Relaxed structures: Pnma LaYO3(100) on P-4m2 AlInP2(001) [zincblende (100)]

2 cells of LaYO3(100) on 6 of AlInP2(001), with [001] along [110]; the film is strained by +0.0% and −3.6% in the plane and +1.6% along its normal. The learned potential PET-MAD placed the film on the substrate, for up to three pairs of terminations. DFT then relaxed up to 6 Å on each side of the interface, with the rest of the substrate held and the rest of the film rigid, and the same atoms of each slab alone.

The strained slab of Pnma LaYO3(100) alone (24 La, 72 O and 24 Y atoms), relaxed in r2SCAN+rVV10:
120
Lattice="3.9996 3.9996 0 -11.9988 11.9988 0 0 0 30.24" pbc="T T F"
O 1.038 3.137 6.599
O -1.764 5.939 6.599
O -4.961 9.136 6.599
O -7.763 11.938 6.599
O -2.31 2.591 7.046
O -8.309 8.591 7.046
La -2.888 8.012 7.219
La -8.887 14.012 7.219
Y -0.353 1.685 7.446
Y -3.216 4.548 7.447
Y -6.353 7.684 7.446
Y -9.216 10.547 7.447
La 0.13 5.031 7.631
O -4.492 6.409 7.557
La -5.87 11.031 7.631
O -10.491 12.408 7.557
O 2.917 3.93 8.673
O -0.97 7.817 8.675
O -3.082 9.929 8.673
O -6.969 13.817 8.675
O -0.022 2.638 9.329
O -2.26 4.88 9.328
O -6.021 8.637 9.329
O -8.26 10.88 9.328
O 0.653 5.554 10.071
La -4.967 5.934 10.106
O -5.347 11.553 10.071
La -10.966 11.934 10.106
Y 1.643 3.56 10.474
Y -1.341 6.545 10.477
Y -4.356 9.559 10.474
Y -7.34 12.544 10.477
O -3.358 7.542 10.758
O -9.357 13.542 10.758
La -1.785 3.117 10.859
La -7.785 9.116 10.859
O 3.307 4.352 11.695
O -0.547 8.214 11.698
O -2.692 10.351 11.695
O -6.546 14.213 11.698
O 0.461 3.212 12.374
O -1.692 5.347 12.368
O -5.538 9.211 12.374
O -7.691 11.346 12.368
O -2.38 2.519 13.206
La -2.784 8.117 13.225
O -8.38 8.519 13.206
La -8.784 14.117 13.225
Y -0.363 1.534 13.575
Y -3.366 4.535 13.578
Y -6.363 7.533 13.575
Y -9.365 10.534 13.578
La 0.055 4.95 13.925
O -4.35 6.549 13.943
La -5.945 10.949 13.925
O -10.35 12.548 13.943
O 2.812 3.855 14.777
O -1.036 7.718 14.785
O -3.187 9.854 14.777
O -7.035 13.718 14.785
O -0.039 2.722 15.453
O -2.19 4.857 15.461
O -6.038 8.721 15.453
O -8.19 10.857 15.461
O 0.65 5.547 16.293
La -4.945 5.948 16.315
O -5.35 11.547 16.293
La -10.944 11.947 16.315
Y 1.634 3.533 16.66
Y -1.363 6.534 16.662
Y -4.365 9.532 16.66
Y -7.362 12.533 16.662
La -1.784 3.119 17.012
O -3.379 7.518 17.031
La -7.783 9.118 17.012
O -9.379 13.518 17.031
O 3.307 4.352 17.867
O -0.547 8.214 17.869
O -2.692 10.351 17.867
O -6.546 14.213 17.869
O 0.461 3.212 18.546
O -1.692 5.347 18.54
O -5.538 9.211 18.546
O -7.691 11.346 18.54
O -2.363 2.538 19.429
La -2.792 8.114 19.372
O -8.362 8.537 19.429
La -8.791 14.113 19.372
Y -0.344 1.545 19.763
Y -3.357 4.556 19.766
Y -6.343 7.545 19.763
Y -9.357 10.555 19.766
La 0.031 4.932 20.126
La -5.968 10.932 20.126
O -4.347 6.554 20.178
O -10.347 12.553 20.178
O 2.746 3.863 20.898
O -1.04 7.648 20.899
O -3.253 9.863 20.898
O -7.04 13.647 20.899
O 0.01 2.828 21.572
O -2.073 4.912 21.571
O -5.99 8.827 21.572
O -8.072 10.911 21.571
O 0.538 5.437 22.633
La -4.867 6.032 22.626
O -5.462 11.437 22.633
La -10.866 12.031 22.626
Y 1.786 3.555 22.775
Y -1.344 6.686 22.774
Y -4.213 9.554 22.775
Y -7.343 12.686 22.774
La -1.878 3.02 23.061
La -7.878 9.02 23.061
O -3.31 7.587 23.169
O -9.309 13.587 23.169
O -0.77 0.949 23.652
O -3.953 4.132 23.656
O -6.769 6.949 23.652
O -9.953 10.131 23.656
